Relaxed crystal structures

Au2Si (Fm-3m), relaxed in PBEsol:
{"group": "Fm-3m", "cell": {"a": 5.949}, "sites": [["Au", "8c", 0.25, 0.25, 0.25], ["Si", "4a", 0, 0, 0]]}

Au2Si (Fm-3m), relaxed in r2SCAN:
{"group": "Fm-3m", "cell": {"a": 5.986}, "sites": [["Au", "8c", 0.25, 0.25, 0.25], ["Si", "4a", 0, 0, 0]]}

Be2Si (Fm-3m), relaxed in PBEsol:
{"group": "Fm-3m", "cell": {"a": 5.26}, "sites": [["Be", "8c", 0.25, 0.25, 0.25], ["Si", "4a", 0, 0, 0]]}

Al2Si (Immm), relaxed in r2SCAN:
{"group": "Immm", "cell": {"a": 2.847, "b": 8.422, "c": 3.77}, "sites": [["Al", "4g", 0, 0.3357, 0], ["Si", "2a", 0, 0, 0]]}
